Relaxed structures: P63/m Ti3Se4(10-10) on Fm-3m TiN(100)

3 cells of Ti3Se4(10-10) on 12 of TiN(100), with [0001] along [01-5]; the film is strained by +3.8% and −1.8% in the plane and −0.6% along its normal. The learned potential PET-MAD placed the film on the substrate, for up to three pairs of terminations. DFT then relaxed up to 6 Å on each side of the interface, with the rest of the substrate held and the rest of the film rigid, and the same atoms of each slab alone.

The interface (72 N, 48 Se and 108 Ti atoms), relaxed in r2SCAN+rVV10:
228
Lattice="5.9858 8.9787 0 -5.9858 8.9787 0 0 0 40.96" pbc="T T F"
N 0.001 2.993 6.511
N -2.992 5.985 6.511
N 0.001 5.985 6.511
N 2.994 5.985 6.511
N -5.984 8.978 6.511
N -2.991 8.978 6.511
N 0.001 8.978 6.511
N 2.994 8.978 6.511
N -2.992 11.971 6.511
N 0.001 11.971 6.511
N 2.994 11.971 6.511
N 0.001 14.964 6.511
Ti -1.496 4.487 6.693
Ti 1.496 4.487 6.693
Ti -4.489 7.48 6.693
Ti -1.496 7.48 6.693
Ti 1.496 7.48 6.693
Ti 4.489 7.48 6.693
Ti -4.489 10.473 6.693
Ti -1.496 10.473 6.693
Ti 1.497 10.473 6.693
Ti 4.489 10.473 6.693
Ti -1.496 13.466 6.693
Ti 1.496 13.466 6.693
Ti -0.002 2.991 8.694
N -1.497 4.488 8.674
N 1.496 4.488 8.674
Ti -2.995 5.984 8.694
Ti -0.002 5.984 8.694
Ti 2.991 5.984 8.694
N -4.49 7.48 8.674
N -1.497 7.481 8.674
N 1.496 7.481 8.674
N 4.489 7.481 8.674
Ti -2.995 8.977 8.694
Ti -0.002 8.977 8.694
Ti 2.991 8.977 8.694
Ti 5.984 8.977 8.694
N -4.49 10.473 8.674
N -1.497 10.473 8.674
N 1.496 10.473 8.674
N 4.489 10.473 8.674
Ti -2.995 11.969 8.694
Ti -0.002 11.969 8.694
Ti 2.991 11.969 8.694
N -1.497 13.466 8.674
N 1.496 13.466 8.674
Ti -0.002 14.962 8.694
N -0.001 2.992 10.804
Ti -1.499 4.489 10.774
Ti 1.494 4.489 10.774
N -2.993 5.984 10.804
N -0.001 5.984 10.804
N 2.992 5.984 10.804
Ti -4.492 7.482 10.774
Ti -1.499 7.482 10.774
Ti 1.494 7.482 10.774
Ti 4.487 7.482 10.774
N -2.993 8.977 10.804
N -0.001 8.977 10.804
N 2.992 8.977 10.804
N 5.985 8.977 10.804
Ti -4.492 10.475 10.774
Ti -1.499 10.475 10.774
Ti 1.494 10.475 10.774
Ti 4.487 10.475 10.774
N -2.993 11.97 10.804
N -0.001 11.97 10.804
N 2.992 11.97 10.804
Ti -1.499 13.468 10.774
Ti 1.494 13.468 10.774
N -0.001 14.963 10.804
Ti 0.008 2.987 12.918
N -1.5 4.486 12.865
N 1.491 4.492 12.871
Ti -3.002 5.985 12.899
Ti 0.002 5.984 12.917
Ti 2.99 5.981 12.927
N -4.493 7.482 12.882
N -1.501 7.479 12.869
N 1.488 7.483 12.871
N 4.482 7.484 12.869
Ti -2.999 8.989 12.906
Ti -0.007 8.986 12.905
Ti 2.989 8.97 12.918
Ti 5.98 8.981 12.923
N -4.494 10.478 12.876
N -1.502 10.476 12.9
N 1.49 10.473 12.876
N 4.482 10.479 12.866
Ti -2.997 11.977 12.927
Ti -0.011 11.974 12.91
Ti 2.982 11.969 12.917
N -1.5 13.466 12.901
N 1.49 13.466 12.876
Ti -0.014 14.966 12.918
N -0.009 2.998 15.007
Ti -1.523 4.499 14.969
Ti 1.496 4.487 14.974
N -2.998 5.981 14.999
N -0.009 5.982 15.008
N 2.984 5.992 15.022
Ti -4.493 7.466 15.024
Ti -1.501 7.491 14.969
Ti 1.462 7.5 14.976
Ti 4.481 7.487 14.967
N -2.997 8.976 14.974
N -0.019 8.976 15.035
N 2.975 8.985 15.007
N 5.981 8.982 15.005
Ti -4.479 10.475 14.987
Ti 1.45 10.476 14.993
Ti 4.482 10.478 14.961
N -2.989 11.972 15.031
N -0.011 11.97 15.025
N 2.982 11.966 15.013
Ti 1.479 13.473 14.997
N -0.01 14.966 15.007
Ti -1.496 10.472 15.08
Ti -1.477 13.452 15.07
Ti -0.016 3.007 16.982
Ti -0.008 5.971 16.985
Ti 2.939 6.058 16.997
Ti -3.026 8.9 16.966
Ti 2.969 8.984 16.98
Ti 5.909 9.066 16.986
Ti -3.081 12.035 17.035
Ti 3.006 11.954 17.002
N 1.527 13.468 17.049
Ti -0.043 15.036 16.99
N -1.481 4.455 17.096
Ti -2.933 5.904 17.079
N -1.502 7.447 17.05
N 1.49 7.473 17.132
N 4.458 7.515 17.106
Ti -0.02 8.919 17.139
N 1.501 10.423 17.091
N -4.504 10.503 17.144
N 4.473 10.482 17.148
Ti 0.116 11.932 17.106
N 1.477 4.506 17.151
N -4.524 7.481 17.203
N -1.569 10.442 17.22
N -1.474 13.489 17.272
Ti -4.388 7.477 19.192
Ti -2.292 10.164 19.168
Ti -0.96 13.39 19.198
Se 1.126 12.057 19.708
Se -2.602 5.915 19.783
Se -0.348 8.825 19.873
Se -0.462 15.526 20.349
Se -4.425 9.515 20.534
Se -2.684 12.333 20.509
Ti -2.396 8.07 21.266
Ti -0.536 10.998 21.311
Ti 1.452 14.043 21.265
Se 3.214 12.671 22.703
Se -0.743 6.667 22.759
Se 1.25 9.693 22.754
Se -4.116 6.994 22.966
Se -2.131 9.976 23.015
Se -0.165 12.993 22.977
Se 0.821 3.155 23.132
Se 2.85 6.148 23.103
Se 4.844 9.152 23.111
Ti -4.644 9.596 23.185
Ti -2.695 12.57 23.203
Ti -0.663 15.603 23.193
Ti -1.065 4.651 24.304
Ti 0.965 7.668 24.307
Ti 2.956 10.676 24.307
Ti -2.218 7.81 24.522
Ti -0.228 10.809 24.521
Ti 1.773 13.79 24.5
Ti 1.418 2.849 25.601
Ti 3.413 5.842 25.601
Ti 5.408 8.835 25.601
Se -4.091 9.294 25.662
Se -2.096 12.287 25.662
Se -0.1 15.28 25.662
Se -1.119 2.502 25.795
Se 0.876 5.495 25.795
Se 2.871 8.488 25.795
Se -2.518 5.805 26.088
Se -0.523 8.798 26.088
Se 1.473 11.791 26.088
Ti -0.744 4.443 27.512
Ti 1.252 7.436 27.512
Ti 3.247 10.429 27.512
Se 1.269 3.022 28.23
Se 3.264 6.015 28.23
Se 5.259 9.008 28.23
Se -0.547 6.487 29.04
Se 1.449 9.479 29.04
Se 3.444 12.472 29.04
Ti -0.526 2.078 29.761
Ti 1.47 5.071 29.761
Ti 3.465 8.064 29.761
Se -4.793 9.707 31.305
Se -2.798 12.7 31.305
Se -0.802 15.693 31.305
Se -3.289 6.242 31.392
Se -1.294 9.235 31.392
Se 0.701 12.228 31.392
Se -0.223 4.067 31.45
Se 1.772 7.06 31.45
Se 3.767 10.053 31.45
Ti -0.778 6.685 31.609
Ti 1.217 9.678 31.609
Ti 3.213 12.671 31.609
Ti -5.063 7.665 32.898
Ti -3.068 10.658 32.898
Ti -1.073 13.651 32.898
Ti -0.327 1.927 32.981
Ti 1.668 4.92 32.981
Ti 3.664 7.913 32.981
Ti -2.726 5.956 33.761
Ti -0.73 8.949 33.761
Ti 1.265 11.942 33.761
Se -2.257 3.428 34.125
Se -0.262 6.421 34.125
Se 1.734 9.414 34.125
Se 1.386 2.903 34.513
Se 3.381 5.896 34.513
Se -3.143 8.466 34.464
Se 5.376 8.889 34.513
Se -1.148 11.459 34.464
Se 0.848 14.452 34.464

The strained slab of P63/m Ti3Se4(10-10) alone (48 Se and 36 Ti atoms), relaxed in r2SCAN+rVV10:
84
Lattice="5.9858 8.9787 0 -5.9858 8.9787 0 0 0 28.8" pbc="T T F"
Ti -4.394 7.511 6.781
Ti -2.667 10.04 6.779
Ti -0.587 13.324 6.928
Se -2.672 5.911 7.114
Se -0.601 8.929 7.121
Se 1.319 11.92 7.096
Se -2.623 12.359 7.905
Se -0.522 15.578 7.911
Se -4.658 9.544 8.111
Ti -2.544 8.073 8.66
Ti -0.507 11.003 8.715
Ti 1.451 13.991 8.697
Se -0.781 6.681 10.202
Se 1.227 9.676 10.188
Se 3.2 12.648 10.192
Se -4.154 6.979 10.43
Se -2.158 9.979 10.442
Se -0.17 12.963 10.436
Se 0.809 3.17 10.602
Se 2.82 6.141 10.583
Se 4.795 9.141 10.607
Ti -2.693 12.569 10.649
Ti -4.703 9.612 10.685
Ti -0.691 15.579 10.653
Ti -1.085 4.667 11.762
Ti 0.927 7.665 11.762
Ti 2.91 10.65 11.778
Ti -2.258 7.808 11.969
Ti -0.255 10.784 11.98
Ti 1.744 13.794 11.968
Ti 1.386 2.843 13.069
Ti 3.381 5.835 13.069
Ti 5.377 8.828 13.069
Se -4.123 9.288 13.13
Se -2.127 12.28 13.13
Se -0.132 15.273 13.13
Se -1.151 2.495 13.263
Se 0.844 5.488 13.263
Se 2.839 8.481 13.263
Se -2.55 5.798 13.555
Se -0.554 8.791 13.555
Se 1.441 11.784 13.555
Ti -0.775 4.436 14.98
Ti 1.22 7.429 14.98
Ti 3.215 10.422 14.98
Se 1.237 3.015 15.697
Se 3.232 6.008 15.697
Se 5.227 9.001 15.697
Se -0.578 6.48 16.507
Se 1.417 9.473 16.507
Se 3.412 12.465 16.507
Ti -0.558 2.071 17.229
Ti 1.438 5.064 17.229
Ti 3.433 8.057 17.229
Se -4.825 9.7 18.772
Se -2.829 12.693 18.772
Se -0.834 15.686 18.772
Se -0.255 4.06 18.918
Se -3.321 6.236 18.859
Se 1.74 7.053 18.918
Se -1.326 9.229 18.859
Se 3.736 10.046 18.918
Se 0.67 12.221 18.859
Ti -0.81 6.678 19.076
Ti 1.186 9.671 19.076
Ti 3.181 12.664 19.076
Ti -0.359 1.92 20.449
Ti 1.637 4.913 20.449
Ti -5.095 7.658 20.366
Ti 3.632 7.906 20.449
Ti -3.1 10.651 20.366
Ti -1.104 13.644 20.366
Ti -2.757 5.949 21.229
Ti -0.762 8.942 21.229
Ti 1.233 11.935 21.229
Se -0.293 6.414 21.593
Se 1.702 9.407 21.593
Se 3.697 12.4 21.593
Se -3.175 8.459 21.932
Se -1.179 11.452 21.932
Se 0.816 14.445 21.932
Se 1.354 2.896 21.98
Se 3.349 5.889 21.98
Se 5.345 8.882 21.98

The interface (72 N, 48 Se and 108 Ti atoms), relaxed in r2SCAN+rVV10:
228
Lattice="5.9858 8.9787 0 -5.9858 8.9787 0 0 0 43.2" pbc="T T F"
N 0.001 2.993 7.429
N -2.992 5.985 7.429
N 0.001 5.985 7.429
N 2.994 5.985 7.429
N -5.984 8.978 7.429
N -2.991 8.978 7.429
N 0.001 8.978 7.429
N 2.994 8.978 7.429
N -2.992 11.971 7.429
N 0.001 11.971 7.429
N 2.994 11.971 7.429
N 0.001 14.964 7.429
Ti -1.496 4.487 7.612
Ti 1.496 4.487 7.612
Ti -4.489 7.48 7.612
Ti -1.496 7.48 7.612
Ti 1.496 7.48 7.612
Ti 4.489 7.48 7.612
Ti -4.489 10.473 7.612
Ti -1.496 10.473 7.612
Ti 1.497 10.473 7.612
Ti 4.489 10.473 7.612
Ti -1.496 13.466 7.612
Ti 1.496 13.466 7.612
Ti -0.002 2.991 9.613
N -1.497 4.488 9.593
N 1.496 4.488 9.593
Ti -2.995 5.984 9.613
Ti -0.002 5.984 9.613
Ti 2.991 5.984 9.613
N -4.49 7.48 9.593
N -1.497 7.481 9.593
N 1.496 7.481 9.593
N 4.489 7.481 9.593
Ti -2.995 8.977 9.613
Ti -0.002 8.977 9.613
Ti 2.991 8.977 9.613
Ti 5.984 8.977 9.613
N -4.49 10.473 9.593
N -1.497 10.473 9.593
N 1.496 10.473 9.593
N 4.489 10.473 9.593
Ti -2.995 11.969 9.613
Ti -0.002 11.969 9.613
Ti 2.991 11.969 9.613
N -1.497 13.466 9.593
N 1.496 13.466 9.593
Ti -0.002 14.962 9.613
N -0.001 2.992 11.723
Ti -1.499 4.489 11.693
Ti 1.494 4.489 11.693
N -2.993 5.984 11.723
N -0.001 5.984 11.723
N 2.992 5.984 11.723
Ti -4.492 7.482 11.693
Ti -1.499 7.482 11.693
Ti 1.494 7.482 11.693
Ti 4.487 7.482 11.693
N -2.993 8.977 11.723
N -0.001 8.977 11.723
N 2.992 8.977 11.723
N 5.985 8.977 11.723
Ti -4.492 10.475 11.693
Ti -1.499 10.475 11.693
Ti 1.494 10.475 11.693
Ti 4.487 10.475 11.693
N -2.993 11.97 11.723
N -0.001 11.97 11.723
N 2.992 11.97 11.723
Ti -1.499 13.468 11.693
Ti 1.494 13.468 11.693
N -0.001 14.963 11.723
Ti -0.004 2.997 13.839
N -1.498 4.491 13.791
N 1.496 4.49 13.795
Ti -2.994 5.986 13.838
Ti -0.002 5.99 13.834
Ti 2.992 5.986 13.837
N -4.491 7.481 13.792
N -1.498 7.483 13.791
N 1.496 7.484 13.792
N 4.489 7.481 13.792
Ti -2.993 8.976 13.842
Ti -0.004 8.981 13.839
Ti 2.99 8.983 13.831
Ti 5.985 8.977 13.833
N -4.493 10.475 13.793
N -1.5 10.474 13.792
N 1.494 10.476 13.79
N 4.487 10.477 13.79
Ti -2.993 11.968 13.837
Ti -0.004 11.969 13.838
Ti 2.988 11.975 13.838
N -1.499 13.467 13.794
N 1.494 13.468 13.791
Ti 0.001 14.96 13.843
Ti -1.48 4.505 15.909
Ti 1.499 4.495 15.92
N -2.997 5.986 15.946
N 0.008 5.991 15.948
Ti -4.504 7.493 15.906
Ti -1.494 7.472 15.907
Ti 1.51 7.475 15.912
Ti 4.482 7.495 15.912
N -0.001 8.979 15.941
N 2.992 8.981 15.946
N 5.983 8.978 15.943
Ti -4.5 10.477 15.914
Ti -1.515 10.488 15.906
Ti 1.502 10.475 15.905
Ti 4.496 10.46 15.907
N 2.995 11.975 15.939
Ti -1.511 13.462 15.915
Ti 1.487 13.462 15.905
N -0.002 2.996 15.956
N 2.997 5.985 15.956
N -2.998 8.977 15.952
N -3.005 11.971 15.956
N -0.006 11.969 15.954
N -0.007 14.963 15.95
Ti -3.006 5.988 17.94
Ti -0.013 8.992 17.911
Ti 3.003 11.981 17.922
Ti 0.009 14.954 17.944
Ti -0.032 3.002 17.972
N -1.502 4.516 18.008
N 1.491 4.499 18.01
Ti 0.029 6.006 17.995
Ti 3.028 5.987 17.991
N -4.485 7.47 18.027
N -1.492 7.482 18.017
N 1.513 7.498 18.005
N 4.494 7.491 18
Ti -2.988 8.965 17.955
Ti 2.98 8.992 18
Ti 5.984 8.976 17.998
N -4.503 10.459 17.998
N -1.512 10.465 18.03
N 1.488 10.485 18.012
N 4.482 10.476 18.003
Ti -3.024 11.957 17.999
Ti -0.012 11.96 17.972
N -1.489 13.442 18.012
N 1.491 13.462 18.018
Se -5.904 8.883 20.706
Se -3.824 11.848 20.702
Se -1.995 14.87 20.706
Se -1.326 3.231 20.78
Se 0.589 6.273 20.774
Se 2.646 9.254 20.769
Se -0.244 11.364 21.032
Se -2.254 8.364 21.052
Se 1.733 14.349 21.064
Ti -1.788 5.809 21.419
Ti 0.221 8.818 21.435
Ti 2.229 11.822 21.415
Ti -0.203 15.807 22.236
Ti 0.593 4.051 22.344
Ti -4.154 9.837 22.254
Ti -2.163 12.848 22.283
Ti 2.537 7.076 22.392
Ti 4.566 10.069 22.376
Ti -1.746 8.071 23.573
Ti 0.274 11.091 23.569
Ti 2.263 14.065 23.572
Se -1.219 5.507 23.787
Se -4.287 7.699 23.756
Se 0.766 8.517 23.806
Se -2.267 10.69 23.77
Se 2.779 11.502 23.794
Se -0.279 13.692 23.765
Se 0.306 2.058 23.934
Se 2.27 5.045 23.948
Se 4.279 8.04 23.934
Ti -3.961 9.681 25.462
Ti -1.966 12.674 25.462
Ti 0.029 15.667 25.462
Se -1.949 8.26 26.179
Se 0.046 11.253 26.179
Se 2.041 14.246 26.179
Se -5.76 8.732 26.989
Se -3.764 11.725 26.989
Se -1.769 14.718 26.989
Ti -3.744 7.316 27.711
Ti -1.748 10.309 27.711
Ti 0.247 13.302 27.711
Se -1.972 5.951 29.139
Se 0.024 8.944 29.139
Se 2.019 11.937 29.139
Se -3.368 9.257 29.427
Se -1.372 12.249 29.427
Se 0.623 15.242 29.427
Se -0.398 2.459 29.562
Se 1.598 5.452 29.562
Se 3.593 8.445 29.562
Ti -5.905 8.911 29.622
Ti -3.91 11.904 29.622
Ti -1.915 14.896 29.622
Ti -2.29 3.968 30.732
Ti -0.295 6.961 30.732
Ti 1.7 9.954 30.732
Ti -3.416 7.076 30.932
Ti -1.421 10.069 30.932
Ti 0.574 13.062 30.932
Ti 0.206 2.14 32.006
Ti 2.202 5.133 32.006
Ti 4.197 8.126 32.006
Se -5.302 8.585 32.087
Se -3.306 11.578 32.087
Se -1.311 14.571 32.087
Se -0.34 4.761 32.22
Se 1.655 7.754 32.22
Se 3.65 10.747 32.22
Se -1.733 8.077 32.516
Se 0.262 11.069 32.516
Se 2.257 14.062 32.516
Ti -1.972 3.725 33.978
Ti 0.023 6.718 33.978
Ti 2.019 9.711 33.978
Se 0.09 2.217 34.688
Se 2.086 5.21 34.688
Se 4.081 8.203 34.688
Se -1.862 5.817 35.534
Se 0.133 8.81 35.534
Se 2.129 11.803 35.534
Ti 0.028 4.423 35.784
Ti 2.023 7.416 35.784
Ti 4.018 10.409 35.784

The strained slab of P63/m Ti3Se4(10-10) alone (48 Se and 36 Ti atoms), relaxed in r2SCAN+rVV10:
84
Lattice="5.9858 8.9787 0 -5.9858 8.9787 0 0 0 28.8" pbc="T T F"
Se -1.324 3.296 6.856
Se 0.671 6.289 6.856
Se -5.874 8.88 6.861
Se 2.666 9.282 6.856
Se -3.879 11.873 6.861
Se -1.884 14.866 6.861
Se -2.218 8.361 7.227
Se -0.223 11.354 7.227
Se 1.773 14.347 7.227
Ti -1.73 5.814 7.504
Ti 0.265 8.807 7.504
Ti 2.261 11.8 7.504
Ti -4.131 9.839 8.373
Ti -2.136 12.832 8.373
Ti -0.14 15.825 8.373
Ti 0.549 4.114 8.472
Ti 2.544 7.107 8.472
Ti 4.539 10.1 8.472
Ti -1.724 8.09 9.74
Ti 0.271 11.083 9.74
Ti 2.267 14.076 9.74
Se -1.212 5.528 9.898
Se -4.258 7.705 9.919
Se 0.784 8.521 9.898
Se -2.263 10.698 9.919
Se 2.779 11.514 9.898
Se -0.267 13.691 9.919
Se 0.308 2.052 10.044
Se 2.303 5.045 10.044
Se 4.298 8.038 10.044
Ti -3.948 9.689 11.614
Ti -1.953 12.682 11.614
Ti 0.042 15.675 11.614
Se -1.936 8.269 12.331
Se 0.059 11.262 12.331
Se 2.054 14.254 12.331
Se -5.747 8.74 13.141
Se -3.751 11.733 13.141
Se -1.756 14.726 13.141
Ti -3.731 7.324 13.863
Ti -1.735 10.317 13.863
Ti 0.26 13.31 13.863
Se -1.959 5.959 15.291
Se 0.037 8.952 15.291
Se 2.032 11.945 15.291
Se -3.355 9.265 15.579
Se -1.36 12.258 15.579
Se 0.636 15.251 15.579
Se -0.385 2.467 15.714
Se 1.611 5.46 15.714
Se 3.606 8.453 15.714
Ti -5.892 8.919 15.774
Ti -3.897 11.912 15.774
Ti -1.902 14.905 15.774
Ti -2.277 3.976 16.884
Ti -0.282 6.969 16.884
Ti 1.713 9.962 16.884
Ti -3.403 7.084 17.084
Ti -1.408 10.077 17.084
Ti 0.587 13.07 17.084
Ti 0.219 2.148 18.158
Ti 2.214 5.141 18.158
Ti 4.21 8.134 18.158
Se -5.289 8.593 18.239
Se -3.294 11.586 18.239
Se -1.298 14.579 18.239
Se -0.328 4.77 18.372
Se 1.668 7.763 18.372
Se 3.663 10.756 18.372
Se -1.72 8.085 18.668
Se 0.275 11.078 18.668
Se 2.27 14.071 18.668
Ti -1.959 3.734 20.13
Ti 0.036 6.727 20.13
Ti 2.031 9.72 20.13
Se 0.103 2.225 20.841
Se 2.099 5.218 20.841
Se 4.094 8.211 20.841
Se -1.849 5.825 21.686
Se 0.146 8.818 21.686
Se 2.142 11.811 21.686
Ti 0.041 4.432 21.936
Ti 2.036 7.425 21.936
Ti 4.031 10.417 21.936

The interface (72 N, 48 Se and 108 Ti atoms), relaxed in r2SCAN+rVV10:
228
Lattice="5.9858 8.9787 0 -5.9858 8.9787 0 0 0 44.8" pbc="T T F"
N 0.001 2.993 6.882
N -2.992 5.985 6.882
N 0.001 5.985 6.882
N 2.994 5.985 6.882
N -5.984 8.978 6.882
N -2.991 8.978 6.882
N 0.001 8.978 6.882
N 2.994 8.978 6.882
N -2.992 11.971 6.882
N 0.001 11.971 6.882
N 2.994 11.971 6.882
N 0.001 14.964 6.882
Ti -1.496 4.487 7.065
Ti 1.496 4.487 7.065
Ti -4.489 7.48 7.065
Ti -1.496 7.48 7.065
Ti 1.496 7.48 7.065
Ti 4.489 7.48 7.065
Ti -4.489 10.473 7.065
Ti -1.496 10.473 7.065
Ti 1.497 10.473 7.065
Ti 4.489 10.473 7.065
Ti -1.496 13.466 7.065
Ti 1.496 13.466 7.065
N -1.497 4.488 9.046
N 1.496 4.488 9.046
N -4.49 7.48 9.046
N -1.497 7.481 9.046
N 1.496 7.481 9.046
N 4.489 7.481 9.046
N -4.49 10.473 9.046
N -1.497 10.473 9.046
N 1.496 10.473 9.046
N 4.489 10.473 9.046
N -1.497 13.466 9.046
N 1.496 13.466 9.046
Ti -0.002 2.991 9.066
Ti -2.995 5.984 9.066
Ti -0.002 5.984 9.066
Ti 2.991 5.984 9.066
Ti -2.995 8.977 9.066
Ti -0.002 8.977 9.066
Ti 2.991 8.977 9.066
Ti 5.984 8.977 9.066
Ti -2.995 11.969 9.066
Ti -0.002 11.969 9.066
Ti 2.991 11.969 9.066
Ti -0.002 14.962 9.066
Ti -1.499 4.489 11.146
Ti 1.494 4.489 11.146
Ti -4.492 7.482 11.146
Ti -1.499 7.482 11.146
Ti 1.494 7.482 11.146
Ti 4.487 7.482 11.146
Ti -4.492 10.475 11.146
Ti -1.499 10.475 11.146
Ti 1.494 10.475 11.146
Ti 4.487 10.475 11.146
Ti -1.499 13.468 11.146
Ti 1.494 13.468 11.146
N -0.001 2.992 11.175
N -2.993 5.984 11.175
N -0.001 5.984 11.175
N 2.992 5.984 11.175
N -2.993 8.977 11.175
N -0.001 8.977 11.175
N 2.992 8.977 11.175
N 5.985 8.977 11.175
N -2.993 11.97 11.175
N -0.001 11.97 11.175
N 2.992 11.97 11.175
N -0.001 14.963 11.175
N -1.498 4.49 13.245
N 1.493 4.491 13.247
N -4.492 7.482 13.243
N -1.498 7.483 13.244
N 1.493 7.484 13.244
N 4.488 7.483 13.241
N -4.493 10.476 13.242
N -1.499 10.476 13.247
N 1.492 10.477 13.245
N 4.488 10.477 13.242
N -1.499 13.469 13.248
N 1.493 13.468 13.245
Ti -0.007 2.998 13.296
Ti -2.993 5.984 13.301
Ti -0.007 5.991 13.298
Ti 2.989 5.988 13.284
Ti -2.992 8.975 13.299
Ti -0.004 8.981 13.298
Ti 2.986 8.985 13.298
Ti 5.984 8.979 13.278
Ti -2.992 11.971 13.289
Ti 0.001 11.969 13.301
Ti 2.986 11.976 13.3
Ti 0.001 14.961 13.297
N 0.001 2.998 15.399
Ti -1.502 4.486 15.357
Ti 1.527 4.491 15.366
N -2.999 5.99 15.395
N 0.001 5.986 15.396
N 2.993 5.989 15.402
Ti -4.501 7.5 15.356
Ti -1.51 7.486 15.355
Ti 1.52 7.468 15.358
Ti 4.478 7.482 15.357
N -2.998 8.982 15.396
N -0.004 8.982 15.395
N 2.991 8.981 15.395
N 5.982 8.98 15.386
Ti -4.486 10.48 15.358
Ti -1.528 10.496 15.363
Ti 1.503 10.475 15.356
Ti 4.494 10.462 15.357
N -3.001 11.974 15.41
N -0.01 11.977 15.4
N 2.992 11.97 15.395
Ti -1.537 13.474 15.369
Ti 1.496 13.473 15.357
N -0.008 14.963 15.398
Ti -0.002 2.997 17.384
Ti -2.996 5.988 17.368
Ti 0.002 5.989 17.368
N 4.496 7.494 17.439
Ti -3 8.978 17.374
Ti -0.005 8.982 17.364
Ti 2.992 8.985 17.375
N -4.503 10.463 17.44
Ti -0.011 11.975 17.373
Ti 2.99 11.974 17.368
Ti -0.004 14.967 17.376
Ti -0.002 0.002 17.46
N -1.5 4.494 17.523
N 1.478 4.511 17.477
Ti 3.001 6.003 17.482
N -4.482 7.471 17.492
N -1.498 7.485 17.521
N 1.477 7.501 17.485
N -1.494 10.469 17.512
N 1.49 10.479 17.522
N 4.474 10.494 17.481
Ti -3.014 11.968 17.476
N -1.488 13.463 17.501
N 1.492 13.47 17.522
Se 3.225 6.368 20.125
Se 5.877 9.013 20.099
Se -3.663 11.799 20.148
Ti 0.842 1.637 21.762
Ti 2.718 4.609 21.821
Ti 4.656 7.635 21.779
Se -3.534 9.248 23.091
Se -1.533 12.294 23.101
Se 0.402 15.263 23.054
Se 5.009 9.647 23.341
Se 0.978 3.66 23.352
Se -1.954 5.751 23.422
Se 3.002 6.63 23.424
Se 0.057 8.754 23.425
Se 2.041 11.74 23.423
Ti -1.497 3.22 23.687
Ti 0.506 6.231 23.701
Ti 2.519 9.208 23.678
Ti -3.841 7.224 24.658
Ti -1.817 10.253 24.659
Ti 0.186 13.253 24.672
Ti -5.015 10.413 24.87
Ti -3.032 13.397 24.896
Ti -1.018 16.41 24.884
Ti -1.365 5.479 25.941
Ti 0.627 8.461 25.944
Ti 2.635 11.465 25.939
Se -0.867 2.928 26.11
Se 1.117 5.915 26.126
Se -1.903 8.078 26.139
Se 3.118 8.917 26.108
Se 0.104 11.069 26.147
Se 2.1 14.062 26.151
Se -5.287 8.386 26.441
Se -3.292 11.379 26.441
Se -1.296 14.372 26.441
Ti -3.513 7.024 27.866
Ti -1.517 10.017 27.866
Ti 0.478 13.01 27.866
Se -1.501 5.603 28.583
Se 0.495 8.596 28.583
Se 2.49 11.589 28.583
Se -3.316 9.068 29.393
Se -1.32 12.061 29.393
Se 0.675 15.054 29.393
Ti -1.3 7.652 30.115
Ti 0.696 10.645 30.115
Ti 2.691 13.638 30.115
Se -1.523 3.294 31.543
Se 0.472 6.287 31.543
Se 2.468 9.28 31.543
Se -2.919 6.6 31.83
Se -0.924 9.593 31.83
Se 1.071 12.585 31.83
Se -3.939 11.774 31.966
Se -1.944 14.767 31.966
Se 0.051 17.76 31.966
Ti -3.451 9.219 32.059
Ti -1.455 12.212 32.059
Ti 0.54 15.205 32.059
Ti 0.166 4.296 33.155
Ti 2.162 7.289 33.155
Ti 4.157 10.282 33.155
Ti -0.976 7.423 33.311
Ti 1.019 10.416 33.311
Ti 3.014 13.409 33.311
Ti -5.292 8.434 34.284
Ti -3.297 11.427 34.284
Ti -1.301 14.42 34.284
Se -2.85 8.918 34.572
Se -0.855 11.911 34.572
Se 1.14 14.903 34.572
Se 0.188 2.034 34.761
Se 2.183 5.027 34.761
Se 4.179 8.02 34.761
Se -1.322 5.459 34.918
Se 0.673 8.452 34.918
Se 2.668 11.445 34.918
Ti 0.269 4.214 36.349
Ti 2.264 7.207 36.349
Ti 4.259 10.2 36.349
Se -0.929 2.84 37.962
Se 1.066 5.833 37.962
Se 3.062 8.826 37.962
